Relaxed point defects in MgAl2Si2C4 (P21/c)

Each is one defect in a periodic cell, named by the atoms that it adds and removes. Nearby atoms may have rearranged, and its site needn't be the most stable one. Unless it was free, the lattice is the bulk crystal's, which may come from another functional.

Mg in place of one C atom (Al16C31Mg9Si16, charge +2), relaxed in r2SCAN:
72
Lattice="0.0167 6.4846 -5.5582 0.0167 -6.4846 -5.5582 -10.8502 0 0.0134" pbc="T T T"
Mg -0.06 0.783 -9.686
C -1.464 -0.917 -8.87
Si -8.834 2.234 -8.858
C -6.882 2.334 -8.871
Al -8.59 -0.737 -8.829
C -6.518 -0.724 -8.752
Al -3.942 2.499 -8.76
Si -4.599 -0.884 -8.742
C -1.707 2.454 -8.745
C -9.077 -2.501 -7.966
Al -6.799 -2.488 -7.916
Si -2.115 -2.368 -7.855
Al -2.239 0.663 -7.94
C -4.29 0.752 -7.916
Si -6.211 0.904 -7.868
C -4.02 -2.311 -7.757
C -9.385 0.723 -7.805
Mg -10.03 4.068 -7.549
Mg -10.806 -3.934 -7.042
Mg -10.71 -0.922 -7.046
Mg -0.175 1.925 -6.869
C -6.762 -5.535 -6.112
C -1.419 -2.381 -6.101
Si -8.662 0.874 -6.069
C -6.763 0.946 -6.113
C -1.387 4.108 -6.104
C -1.794 -5.77 -5.966
Al -3.928 -5.724 -5.997
Si -8.658 -5.595 -6.047
Al -8.579 -2.517 -5.989
C -6.525 -2.485 -5.966
Si -4.61 -2.375 -6.007
Al -3.972 0.716 -5.973
C -1.719 0.694 -5.969
Si -4.557 4.072 -6.046
C -6.476 4.004 -5.944
Al -8.401 4.121 -5.649
C -9.289 5.815 -5.157
C -9.406 -4.147 -5.121
Si -6.221 -4.099 -5.065
C -4.293 -3.996 -5.134
Al -2.183 -3.984 -5.142
Si -2.089 -0.923 -5.075
C -9.098 -0.747 -5.109
Al -6.803 -0.737 -5.126
Si -6.159 2.346 -5.085
C -9.351 2.398 -5.126
C -4.246 2.48 -5.149
Al -2.165 2.489 -5.122
Si -2.15 5.563 -5.063
Al -6.322 5.814 -5.135
C -3.993 -0.966 -4.981
C -4.104 5.541 -4.994
Mg -10.796 -2.494 -4.473
Mg -10.804 4.062 -4.254
Mg -10.825 0.735 -4.124
C -1.354 -0.934 -3.279
C -6.767 2.31 -3.346
Si -8.686 2.375 -3.295
Si -4.601 -0.882 -3.242
C -6.501 -0.718 -3.187
Al -8.547 -0.583 -3.151
Al -3.999 2.51 -3.205
C -1.693 2.502 -3.192
Al -2.214 0.731 -2.4
C -4.263 0.751 -2.377
Al -6.846 -2.455 -2.327
Si -2.074 -2.383 -2.295
Si -6.167 0.904 -2.306
C -9.395 0.973 -2.279
C -4.003 -2.3 -2.22
Mg -0.087 -0.287 -1.197

Mg in place of one C atom (Al16C31Mg9Si16, charge +4), loosely relaxed in r2SCAN:
72
Lattice="0.0167 6.4846 -5.5582 0.0167 -6.4846 -5.5582 -10.8502 0 0.0134" pbc="T T T"
Mg -0.083 0.804 -9.762
Si -8.675 2.296 -8.972
C -1.477 -0.9 -8.884
C -6.804 2.317 -8.919
Si -4.605 -0.881 -8.782
C -6.555 -0.763 -8.818
Al -8.652 -0.592 -8.753
Al -3.928 2.472 -8.81
C -1.747 2.494 -8.764
C -9.009 -2.503 -8.068
C -4.301 0.744 -7.954
Al -2.225 0.683 -7.964
Al -6.704 -2.509 -7.883
Si -2.128 -2.356 -7.867
Si -6.207 0.873 -7.907
C -4.064 -2.312 -7.792
C -9.421 0.976 -7.835
Mg -0.076 -4.05 -6.969
Mg -0.001 -0.798 -6.959
Mg -0.256 2.232 -6.945
Mg -8.909 3.97 -6.782
C -6.806 -5.517 -6.156
C -6.801 0.921 -6.168
C -1.457 -2.363 -6.102
Si -8.701 0.915 -6.059
C -1.517 4.115 -6.112
C -1.767 -5.767 -5.992
Si -8.692 -5.675 -6.042
Al -3.926 -5.714 -6.029
Al -8.611 -2.48 -6.045
C -6.541 -2.495 -5.967
Si -4.612 -2.384 -6.036
Al -3.952 0.732 -6.023
C -1.738 0.716 -5.997
C -6.572 3.978 -5.975
Si -4.564 4.068 -6.013
C -4.291 -3.995 -5.174
Al -2.196 -3.964 -5.169
C -9.224 -0.727 -5.214
Al -6.653 -0.734 -5.172
Si -6.161 2.296 -5.155
C -4.28 2.468 -5.162
C -9.223 5.693 -5.171
Al -6.32 5.835 -5.227
C -9.412 -4.119 -5.12
Si -6.203 -4.111 -5.121
Si -2.149 -0.913 -5.088
C -9.355 2.402 -5.07
Al -2.204 2.498 -5.13
Si -2.169 5.581 -5.074
C -4.076 -0.939 -5.028
C -4.137 5.562 -5.025
Al -8.078 4.016 -4.583
Mg 0.009 -2.422 -4.307
Mg -10.834 4.078 -4.269
Mg -0.078 0.771 -4.206
C -6.836 2.32 -3.411
C -1.495 -0.902 -3.308
Si -4.601 -0.83 -3.278
Al -8.607 -0.657 -3.34
C -6.582 -0.729 -3.206
Si -8.776 2.233 -3.217
Al -3.989 2.504 -3.22
C -1.727 2.509 -3.203
Al -6.354 -2.522 -2.393
Al -2.226 0.741 -2.411
C -4.313 0.76 -2.397
Si -2.15 -2.361 -2.323
C -4.165 -2.325 -2.255
C -9.451 0.82 -2.252
Si -6.222 0.907 -2.339
Mg -0.146 -0.625 -1.357

Mg in place of one C atom (Al16C31Mg9Si16, charge +6), loosely relaxed in r2SCAN:
72
Lattice="0.0167 6.4846 -5.5582 0.0167 -6.4846 -5.5582 -10.8502 0 0.0134" pbc="T T T"
Mg -0.148 0.828 -9.772
Si -8.624 2.102 -9.074
C -1.502 -0.904 -8.888
C -6.821 2.313 -8.914
Si -4.589 -0.862 -8.803
C -6.583 -0.776 -8.839
Al -3.921 2.464 -8.807
C -1.748 2.488 -8.767
Al -8.69 -0.617 -8.726
C -9.133 -2.484 -8.023
C -4.319 0.746 -7.955
Al -2.231 0.679 -7.967
Al -6.474 -2.523 -7.871
Si -2.147 -2.359 -7.884
Si -6.218 0.851 -7.889
C -4.123 -2.323 -7.803
C -9.431 1.019 -7.819
Mg -0.087 -4.031 -6.988
Mg -0.039 -0.835 -6.96
Mg -0.293 2.221 -6.913
Mg -8.81 3.882 -6.693
C -6.811 -5.505 -6.161
C -6.812 0.897 -6.153
Si -8.681 -5.699 -6.061
C -1.523 -2.359 -6.109
C -1.519 4.112 -6.119
C -1.771 -5.766 -5.993
Al -3.924 -5.717 -6.025
C -6.539 -2.492 -5.956
Al -8.583 -2.448 -6.044
Si -4.578 -2.406 -6.019
C -1.769 0.72 -5.999
Al -3.935 0.753 -6.03
Si -8.699 0.892 -6.02
C -6.58 3.975 -5.985
Si -4.562 4.06 -6.014
Al -6.306 5.844 -5.252
C -4.294 -4.006 -5.163
Al -2.205 -3.971 -5.169
C -9.323 -0.74 -5.197
Al -6.404 -0.729 -5.176
Si -6.165 2.292 -5.161
C -4.289 2.469 -5.16
C -9.21 5.684 -5.174
C -9.43 -4.103 -5.112
Si -6.202 -4.106 -5.13
Si -2.177 -0.899 -5.091
C -9.356 2.395 -5.058
Al -2.211 2.507 -5.13
Si -2.175 5.576 -5.085
C -4.131 -0.918 -5.023
C -4.146 5.558 -5.036
Al -7.988 4.04 -4.496
Mg -0.037 -2.388 -4.379
Mg -10.818 4.08 -4.268
Mg -0.106 0.765 -4.214
Al -8.528 -0.476 -3.441
C -6.857 2.353 -3.412
C -1.522 -0.907 -3.317
Si -4.571 -0.822 -3.242
C -6.586 -0.717 -3.204
Si -8.798 2.275 -3.205
Al -3.96 2.489 -3.23
C -1.756 2.508 -3.205
Al -6.312 -2.518 -2.399
Al -2.221 0.737 -2.404
C -4.319 0.768 -2.387
Si -2.146 -2.37 -2.328
C -4.175 -2.337 -2.258
C -9.452 0.83 -2.252
Si -6.221 0.931 -2.339
Mg -0.147 -0.622 -1.338

Mg in place of one C atom (Al16C31Mg9Si16, charge -2), loosely relaxed in r2SCAN:
72
Lattice="0.0167 6.4846 -5.5582 0.0167 -6.4846 -5.5582 -10.8502 0 0.0134" pbc="T T T"
Mg -0.028 0.754 -9.741
C -6.799 2.338 -8.901
Si -8.747 2.385 -8.909
Si -4.582 -0.91 -8.812
C -1.442 -0.899 -8.835
C -6.501 -0.781 -8.823
Al -8.594 -0.708 -8.786
Al -3.914 2.465 -8.788
C -1.737 2.53 -8.729
C -4.169 0.706 -7.98
C -9.085 -2.487 -7.91
Al -6.836 -2.453 -7.854
Si -2.112 -2.361 -7.815
C -4.021 -2.305 -7.765
Al -2.161 0.725 -7.834
Si -6.091 0.775 -7.839
C -9.354 0.873 -7.802
Mg -10.811 -3.986 -6.936
Mg 0.013 -0.834 -6.95
Mg -10.818 2.417 -6.886
Mg -7.601 2.23 -6.799
Si -8.705 -5.597 -6.056
C -6.8 -5.508 -6.097
C -1.425 -2.387 -6.075
C -1.48 4.109 -6.054
Al -3.962 -5.733 -5.977
Si -4.641 -2.325 -6.005
Al -4.36 0.658 -5.975
C -6.563 4.016 -6.029
Si -4.645 4.062 -6.002
C -1.748 -5.769 -5.926
Al -8.625 -2.426 -5.906
C -6.551 -2.386 -5.914
Si -8.866 0.581 -5.854
C -1.519 0.716 -5.948
Al -8.683 4.168 -5.947
Al -6.608 -0.244 -5.405
C -4.303 -3.98 -5.162
C -4.189 2.493 -5.151
Al -6.573 5.773 -5.186
C -9.408 -4.122 -5.08
Si -6.228 -4.064 -5.085
Al -2.181 -3.959 -5.141
Si -2.064 -0.876 -5.063
Al -2.172 2.431 -5.148
C -9.269 5.821 -5.131
C -3.889 -0.989 -4.98
C -9.544 -0.884 -5.024
Si -6.093 2.129 -4.965
C -9.346 2.374 -5.035
C -4.082 5.528 -5.02
Si -2.142 5.562 -5.044
Mg 0.001 -2.432 -4.14
Mg -0.043 0.769 -4.109
Mg -10.82 4.027 -4.132
Si -4.602 -0.816 -3.306
C -6.55 -0.665 -3.266
Si -8.658 2.359 -3.267
C -1.475 -0.879 -3.23
Al -8.611 -0.814 -3.239
C -6.737 2.364 -3.236
Al -3.988 2.511 -3.2
C -1.693 2.502 -3.161
Al -6.388 -2.405 -2.457
C -4.278 0.754 -2.361
C -9.222 -2.554 -2.331
Si -2.157 -2.342 -2.261
Al -2.183 0.738 -2.324
C -9.359 0.868 -2.28
Si -6.217 0.898 -2.286
C -4.151 -2.318 -2.241
Mg -10.833 -0.809 -1.405

Mg in place of one C atom (Al16C31Mg9Si16, charge -4), loosely relaxed in r2SCAN:
72
Lattice="0.0167 6.4846 -5.5582 0.0167 -6.4846 -5.5582 -10.8502 0 0.0134" pbc="T T T"
Mg -0.028 0.834 -9.723
C -6.464 -0.847 -8.858
Si -8.672 2.424 -8.904
Si -4.54 -0.938 -8.832
C -1.427 -0.905 -8.832
Al -8.546 -0.657 -8.804
Al -4.699 2.421 -8.719
C -1.473 2.517 -8.712
C -4.12 0.684 -8.005
Al -6.837 -2.481 -7.916
C -9.108 -2.446 -7.931
Al -2.163 0.794 -7.905
Si -2.1 -2.371 -7.801
C -3.992 -2.346 -7.779
C -9.286 0.934 -7.807
Si -5.975 0.265 -7.445
Mg -0.035 -4.024 -6.899
Mg 0.012 -0.793 -6.948
Mg -7.172 2.142 -6.859
Mg -10.786 2.458 -6.932
Si -8.716 -5.598 -6.055
C -6.818 -5.505 -6.117
Si -4.669 -2.303 -6.053
Si -4.712 4.043 -6.059
C -1.449 4.116 -6.062
C -6.586 4.152 -6.148
Al -8.638 -2.406 -5.953
C -6.582 -2.413 -5.985
C -1.449 -2.398 -6.04
Al -4.109 0.671 -5.954
Al -3.952 -5.714 -5.946
C -1.756 -5.743 -5.897
Si -8.778 0.689 -5.889
C -1.621 0.71 -5.941
Al -8.607 4.113 -5.915
Al -6.529 -0.418 -5.301
Si -6.283 -4.034 -5.158
C -4.345 -3.963 -5.151
Al -6.516 5.801 -5.2
C -9.388 -4.104 -5.082
C -9.514 -0.81 -5.088
C -4.16 2.528 -5.142
Al -2.151 2.48 -5.136
C -4.083 5.52 -5.052
Si -2.135 5.562 -5.054
C -9.277 5.814 -5.136
Al -2.262 -3.946 -4.993
C -3.933 -1.01 -4.953
Si -2.09 -0.908 -5.033
C -9.395 2.394 -5.032
Si -5.947 1.836 -4.827
Mg -10.827 -2.441 -4.142
Mg -0.082 0.82 -4.145
Mg -10.778 4.097 -4.141
C -6.806 -3.906 -3.437
Si -4.635 -0.883 -3.257
Al -8.69 -0.661 -3.298
C -6.586 -0.613 -3.284
C -6.79 2.34 -3.257
Si -8.696 2.395 -3.274
C -1.468 -0.902 -3.227
Al -3.931 2.466 -3.203
C -1.676 2.481 -3.143
Al -6.945 -2.239 -2.477
C -9.13 -2.455 -2.361
C -4.092 -2.385 -2.251
Si -2.165 -2.435 -2.291
C -4.276 0.722 -2.329
Al -2.187 0.702 -2.299
C -9.409 0.917 -2.275
Si -6.201 0.92 -2.306
Mg -10.807 -0.851 -1.397

Mg in place of one C atom (Al16C31Mg9Si16, charge +3, atomic moments summing to 0.4 μB), loosely relaxed in r2SCAN:
72
Lattice="0.0167 6.4846 -5.5582 0.0167 -6.4846 -5.5582 -10.8502 0 0.0134" pbc="T T T"
Mg -0.066 0.777 -9.764
C -1.477 -0.9 -8.891
Si -8.718 2.284 -8.898
C -6.806 2.309 -8.917
Si -4.602 -0.882 -8.782
C -6.54 -0.757 -8.813
Al -8.633 -0.609 -8.76
Al -3.931 2.477 -8.808
C -1.745 2.499 -8.762
C -9.018 -2.496 -8.058
C -4.29 0.744 -7.95
Al -2.217 0.684 -7.96
Al -6.744 -2.5 -7.889
Si -2.119 -2.354 -7.864
Si -6.2 0.879 -7.906
C -4.051 -2.307 -7.787
C -9.44 0.873 -7.82
Mg -0.065 -4.047 -6.963
Mg -10.803 -0.816 -6.967
Mg -0.228 2.214 -6.968
Mg -8.965 3.989 -6.876
C -6.807 -5.517 -6.161
C -6.801 0.922 -6.168
C -1.426 -2.365 -6.104
Si -8.708 0.916 -6.073
C -1.51 4.116 -6.113
C -1.762 -5.766 -5.997
Si -8.7 -5.657 -6.039
Al -3.925 -5.708 -6.029
Al -8.629 -2.519 -6.034
C -6.545 -2.488 -5.965
Si -4.625 -2.364 -6.031
Al -3.962 0.716 -6.014
C -1.715 0.717 -5.998
C -6.569 3.979 -5.977
Si -4.569 4.07 -6.023
C -4.29 -3.988 -5.176
Al -2.185 -3.961 -5.168
C -9.144 -0.732 -5.182
Al -6.859 -0.74 -5.158
Si -6.159 2.293 -5.153
C -4.276 2.468 -5.166
C -9.217 5.7 -5.166
Al -6.331 5.837 -5.223
C -9.417 -4.142 -5.1
Si -6.21 -4.112 -5.116
Si -2.123 -0.915 -5.092
C -9.36 2.403 -5.08
Al -2.196 2.494 -5.141
Si -2.167 5.582 -5.082
C -4.026 -0.95 -5.024
C -4.135 5.562 -5.028
Al -8.115 4.011 -4.651
Mg -10.833 4.081 -4.274
Mg -10.799 -2.439 -4.242
Mg -0.064 0.787 -4.2
C -6.831 2.325 -3.411
C -1.474 -0.899 -3.31
Si -4.616 -0.825 -3.299
Al -8.655 -0.651 -3.235
C -6.573 -0.719 -3.213
Si -8.771 2.255 -3.219
Al -3.982 2.511 -3.222
C -1.729 2.511 -3.209
Al -6.384 -2.514 -2.401
Al -2.221 0.739 -2.415
C -4.305 0.764 -2.399
Si -2.145 -2.354 -2.322
C -4.158 -2.315 -2.26
Si -6.216 0.908 -2.346
C -9.468 0.896 -2.248
Mg -0.116 -0.617 -1.389

Mg in place of one C atom (Al16C31Mg9Si16, charge +1, atomic moments summing to 0.4 μB), loosely relaxed in r2SCAN:
72
Lattice="0.0167 6.4846 -5.5582 0.0167 -6.4846 -5.5582 -10.8502 0 0.0134" pbc="T T T"
Mg -0.048 0.771 -9.741
C -1.46 -0.907 -8.874
C -6.842 2.324 -8.88
Al -8.597 -0.727 -8.833
C -6.514 -0.728 -8.755
Si -8.797 2.227 -8.846
Al -3.951 2.515 -8.765
C -1.728 2.466 -8.756
Si -4.595 -0.883 -8.743
C -9.067 -2.504 -7.98
Al -2.243 0.67 -7.96
Al -6.827 -2.491 -7.912
C -4.284 0.755 -7.923
Si -6.201 0.907 -7.874
Si -2.106 -2.357 -7.849
C -4.016 -2.305 -7.76
C -9.388 0.725 -7.82
Mg -9.704 4.001 -7.354
Mg -10.825 -3.966 -6.997
Mg -10.711 -0.906 -7.013
Mg -0.227 1.988 -6.974
Si -8.675 -5.622 -6.057
C -6.775 -5.54 -6.115
C -1.409 -2.369 -6.088
Si -8.672 0.881 -6.083
C -6.765 0.952 -6.12
C -1.425 4.118 -6.093
C -1.772 -5.765 -5.986
Al -3.914 -5.713 -6.006
Al -8.604 -2.521 -5.983
C -6.536 -2.488 -5.967
Si -4.623 -2.369 -6.015
Al -3.967 0.717 -5.983
C -1.717 0.708 -5.989
Si -4.537 4.073 -6.049
C -6.421 4.006 -5.923
Al -8.284 4.07 -5.452
C -9.289 5.761 -5.189
C -9.402 -4.157 -5.104
Si -6.217 -4.105 -5.07
C -4.288 -3.989 -5.146
Al -2.175 -3.971 -5.146
Si -2.11 -0.908 -5.078
C -9.099 -0.732 -5.14
Al -6.829 -0.735 -5.121
Si -6.132 2.337 -5.086
C -9.357 2.395 -5.12
C -4.232 2.475 -5.149
Al -2.168 2.498 -5.126
Si -2.145 5.569 -5.069
Al -6.274 5.827 -5.143
C -4.017 -0.959 -4.998
C -4.097 5.555 -4.996
Mg -10.797 -2.459 -4.29
Mg -10.811 4.069 -4.275
Mg 0 0.752 -4.172
C -6.773 2.307 -3.352
C -1.441 -0.869 -3.312
Si -8.702 2.349 -3.281
Si -4.617 -0.887 -3.246
C -6.513 -0.733 -3.185
Al -8.616 -0.621 -3.168
Al -4.003 2.517 -3.204
C -1.702 2.516 -3.192
Al -2.238 0.747 -2.422
C -4.282 0.758 -2.377
Al -6.97 -2.461 -2.286
Si -2.072 -2.355 -2.305
Si -6.186 0.889 -2.313
C -9.408 0.967 -2.279
C -3.989 -2.289 -2.221
Mg -0.132 -0.402 -1.354

Mg in place of one C atom (Al16C31Mg9Si16, charge +5, atomic moments summing to 0.4 μB), loosely relaxed in r2SCAN:
72
Lattice="0.0167 6.4846 -5.5582 0.0167 -6.4846 -5.5582 -10.8502 0 0.0134" pbc="T T T"
Mg -0.117 0.813 -9.772
Si -8.644 2.166 -9.035
C -1.504 -0.905 -8.887
C -6.813 2.313 -8.917
Si -4.594 -0.862 -8.802
C -6.574 -0.773 -8.832
Al -3.92 2.467 -8.807
C -1.748 2.49 -8.764
Al -8.678 -0.613 -8.733
C -9.126 -2.492 -8.041
C -4.313 0.746 -7.955
Al -2.226 0.68 -7.967
Al -6.479 -2.52 -7.879
Si -2.149 -2.358 -7.877
Si -6.217 0.859 -7.896
C -4.125 -2.324 -7.804
C -9.428 0.993 -7.823
Mg -0.073 -4.02 -6.988
Mg -0.023 -0.831 -6.966
Mg -0.271 2.226 -6.927
Mg -8.847 3.935 -6.711
C -6.813 -5.509 -6.16
C -6.811 0.903 -6.158
Al -8.589 -2.451 -6.06
C -1.512 -2.36 -6.107
C -1.513 4.115 -6.115
C -1.77 -5.767 -5.992
Si -8.69 -5.687 -6.049
Al -3.926 -5.715 -6.027
C -6.541 -2.491 -5.96
Si -4.588 -2.403 -6.02
Al -3.938 0.748 -6.029
C -1.765 0.719 -5.999
Si -8.703 0.895 -6.03
C -6.577 3.977 -5.982
Si -4.566 4.064 -6.013
C -4.294 -4.003 -5.164
Al -2.198 -3.97 -5.167
C -9.308 -0.736 -5.208
Al -6.447 -0.726 -5.173
Si -6.168 2.292 -5.159
C -4.288 2.468 -5.162
C -9.216 5.69 -5.165
Al -6.322 5.841 -5.244
C -9.423 -4.107 -5.117
Si -6.207 -4.107 -5.128
Si -2.17 -0.904 -5.091
C -9.356 2.396 -5.06
Al -2.204 2.506 -5.134
Si -2.173 5.578 -5.083
C -4.124 -0.923 -5.025
C -4.143 5.561 -5.035
Al -8.014 4.024 -4.511
Mg -0.008 -2.394 -4.36
Mg -10.818 4.082 -4.259
Mg -0.093 0.76 -4.217
Al -8.559 -0.549 -3.41
C -6.856 2.347 -3.41
C -1.515 -0.906 -3.316
Si -4.583 -0.826 -3.248
C -6.584 -0.72 -3.204
Si -8.8 2.263 -3.203
Al -3.958 2.488 -3.231
C -1.76 2.508 -3.204
Al -6.329 -2.521 -2.397
Al -2.218 0.737 -2.404
C -4.318 0.765 -2.39
Si -2.143 -2.366 -2.324
C -4.168 -2.334 -2.255
C -9.453 0.823 -2.251
Si -6.226 0.924 -2.34
Mg -0.142 -0.621 -1.344

Mg in place of one C atom (Al16C31Mg9Si16, charge -1, atomic moments summing to 0.4 μB), loosely relaxed in r2SCAN:
72
Lattice="0.0167 6.4846 -5.5582 0.0167 -6.4846 -5.5582 -10.8502 0 0.0134" pbc="T T T"
Mg -0.02 0.752 -9.753
C -6.793 2.315 -8.882
Si -8.753 2.375 -8.891
Si -4.568 -0.93 -8.827
C -1.437 -0.901 -8.841
C -6.497 -0.811 -8.83
Al -8.604 -0.718 -8.784
Al -3.905 2.474 -8.799
C -1.737 2.532 -8.739
C -4.164 0.707 -8.008
C -9.098 -2.492 -7.901
Si -6.068 0.744 -7.912
Al -2.151 0.727 -7.86
Al -6.863 -2.451 -7.832
Si -2.109 -2.354 -7.811
C -4.014 -2.304 -7.765
C -9.357 0.867 -7.794
Mg 0.007 -0.845 -6.952
Mg -10.817 -3.999 -6.931
Mg 0.017 2.42 -6.919
Mg -7.559 2.147 -6.78
Si -8.701 -5.604 -6.053
C -6.793 -5.521 -6.085
C -1.44 -2.376 -6.069
C -1.475 4.116 -6.064
Al -3.965 -5.723 -5.975
Si -4.647 -2.319 -6.011
Al -4.279 0.723 -6.01
C -1.559 0.721 -5.957
C -6.543 3.93 -6.007
Al -8.704 4.124 -5.957
Si -4.605 4.07 -6.015
C -1.743 -5.766 -5.926
Al -8.642 -2.432 -5.894
C -6.559 -2.359 -5.899
Si -8.915 0.585 -5.844
Al -6.625 -0.194 -5.402
C -4.303 -3.965 -5.164
Al -6.597 5.736 -5.186
C -9.403 -4.132 -5.069
Si -6.224 -4.061 -5.079
Al -2.176 -3.959 -5.15
Si -2.088 -0.867 -5.069
Al -2.152 2.448 -5.146
C -4.173 2.515 -5.136
Si -2.133 5.567 -5.051
C -9.24 5.798 -5.136
C -9.557 -0.889 -5.02
C -3.944 -0.944 -5.002
C -9.353 2.362 -5.033
C -4.079 5.533 -5.032
Si -6.071 2.249 -4.898
Mg -0.011 -2.432 -4.147
Mg -0.062 0.761 -4.096
Mg -10.814 4.034 -4.126
Si -4.609 -0.804 -3.304
C -6.55 -0.651 -3.269
Si -8.674 2.352 -3.255
C -1.493 -0.88 -3.243
Al -8.619 -0.81 -3.239
C -6.758 2.373 -3.203
Al -3.926 2.511 -3.184
C -1.696 2.501 -3.159
Al -6.408 -2.419 -2.455
C -4.277 0.761 -2.36
C -9.213 -2.555 -2.336
C -4.152 -2.313 -2.253
Si -2.155 -2.341 -2.271
Al -2.181 0.729 -2.317
C -9.367 0.863 -2.273
Si -6.212 0.907 -2.273
Mg -10.823 -0.814 -1.407

Mg in place of one C atom (Al16C31Mg9Si16, charge -3, atomic moments summing to 0.4 μB), loosely relaxed in r2SCAN:
72
Lattice="0.0167 6.4846 -5.5582 0.0167 -6.4846 -5.5582 -10.8502 0 0.0134" pbc="T T T"
Mg -0.027 0.831 -9.727
Si -8.676 2.426 -8.934
Si -4.541 -0.934 -8.829
C -1.429 -0.902 -8.829
C -6.466 -0.821 -8.842
Al -8.553 -0.658 -8.808
Al -4.706 2.423 -8.716
C -1.47 2.515 -8.714
C -4.129 0.682 -7.988
C -9.095 -2.45 -7.938
Al -6.837 -2.469 -7.913
Al -2.161 0.796 -7.911
Si -2.102 -2.364 -7.797
C -3.997 -2.333 -7.768
C -9.283 0.934 -7.808
Si -5.974 0.333 -7.45
Mg 0.006 -0.805 -6.951
Mg -0.036 -4.026 -6.905
Mg -7.297 2.13 -6.897
Mg -10.785 2.457 -6.94
Si -8.713 -5.604 -6.062
C -6.816 -5.516 -6.119
Si -4.681 4.037 -6.052
C -6.573 4.081 -6.109
C -1.448 4.115 -6.058
Al -3.948 -5.715 -5.953
Al -8.635 -2.412 -5.955
C -6.57 -2.397 -5.987
C -1.451 -2.399 -6.039
Si -4.655 -2.321 -6.03
Al -4.05 0.678 -5.952
C -1.763 -5.747 -5.899
Si -8.813 0.662 -5.877
C -1.648 0.706 -5.939
Al -8.619 4.118 -5.913
Al -6.541 -0.382 -5.313
Si -6.285 -4.034 -5.165
Al -6.493 5.786 -5.192
C -9.39 -4.109 -5.098
C -4.341 -3.972 -5.144
C -9.532 -0.83 -5.083
C -4.163 2.515 -5.126
Al -2.143 2.483 -5.132
Si -2.132 5.563 -5.05
C -9.276 5.812 -5.138
Al -2.257 -3.951 -4.996
Si -2.089 -0.917 -5.026
C -9.379 2.382 -5.039
C -4.087 5.519 -5.048
C -3.938 -1.005 -4.946
Si -5.989 1.955 -4.884
Mg -10.834 -2.446 -4.149
Mg -0.09 0.809 -4.137
Mg -10.778 4.096 -4.14
C -6.807 -3.91 -3.448
Al -8.69 -0.673 -3.299
C -6.565 -0.603 -3.289
C -6.776 2.348 -3.254
Si -8.689 2.386 -3.272
Si -4.62 -0.893 -3.245
C -1.466 -0.906 -3.223
Al -3.915 2.48 -3.187
C -1.688 2.484 -3.144
Al -6.921 -2.245 -2.473
C -9.104 -2.463 -2.357
Si -2.156 -2.438 -2.289
C -4.276 0.726 -2.339
Al -2.184 0.701 -2.301
C -9.406 0.91 -2.281
Si -6.201 0.921 -2.299
C -4.086 -2.392 -2.243
Mg -10.813 -0.844 -1.394

Al in place of one C atom (Al17C31Mg8Si16, charge -1), loosely relaxed in r2SCAN:
72
Lattice="0.0167 6.4846 -5.5582 0.0167 -6.4846 -5.5582 -10.8502 0 0.0134" pbc="T T T"
Mg 0.001 0.79 -9.708
Si -8.663 2.198 -8.953
C -6.731 2.266 -8.928
Si -4.611 -0.88 -8.788
C -1.42 -0.887 -8.828
Al -3.961 2.516 -8.76
C -6.514 -0.754 -8.72
Al -8.612 -0.742 -8.73
C -1.751 2.501 -8.747
C -9.083 -2.522 -7.932
Al -6.84 -2.514 -7.904
C -4.257 0.745 -7.922
Al -2.184 0.723 -7.919
Si -6.166 0.884 -7.875
C -4.012 -2.29 -7.766
Si -2.103 -2.338 -7.822
C -9.385 0.821 -7.835
Mg 0.019 -4.033 -6.972
Mg -10.742 -0.812 -6.959
Mg -0.123 2.31 -6.851
Si -8.68 -5.617 -6.097
C -6.76 -5.548 -6.14
C -1.43 -2.359 -6.062
Si -8.682 0.933 -6.094
C -6.764 0.978 -6.133
Al -3.98 -5.759 -5.983
C -1.704 -5.783 -5.955
Al -8.625 -2.514 -5.967
C -6.525 -2.504 -5.967
Si -4.615 -2.363 -6.026
Al -3.981 0.744 -5.983
C -1.697 0.742 -5.959
Si -4.604 4.128 -6.018
C -1.478 4.12 -6.018
C -6.491 4.006 -5.931
Al -8.568 3.952 -5.768
C -4.261 -3.99 -5.164
C -9.074 -0.689 -5.23
Al -6.811 -0.726 -5.165
C -9.385 -4.177 -5.146
Si -6.173 -4.135 -5.104
Al -2.187 -3.998 -5.139
Si -2.129 -0.879 -5.055
Si -6.17 2.374 -5.084
C -4.26 2.493 -5.134
Al -2.194 2.517 -5.094
C -9.074 5.795 -5.088
Al -6.808 5.769 -5.11
C -4.032 -0.945 -5.007
C -9.387 2.32 -4.971
C -4.04 5.549 -4.975
Si -2.136 5.568 -5.027
Mg -0.046 -2.468 -4.322
Mg -10.807 4.024 -4.169
Mg -0.004 0.757 -4.141
C -1.487 -0.847 -3.302
Al -8.591 -0.572 -3.289
C -6.772 2.294 -3.336
Si -4.613 -0.884 -3.247
C -6.5 -0.733 -3.217
Si -8.705 2.33 -3.246
Al -3.994 2.513 -3.186
C -1.712 2.524 -3.151
Al -2.2 0.74 -2.357
C -4.267 0.751 -2.366
Al -9.451 -2.486 -2.334
Al -6.966 -2.501 -2.343
Si -2.095 -2.338 -2.269
C -9.399 0.913 -2.27
Si -6.174 0.872 -2.324
C -4.013 -2.285 -2.205
Mg -0.026 -0.685 -1.32
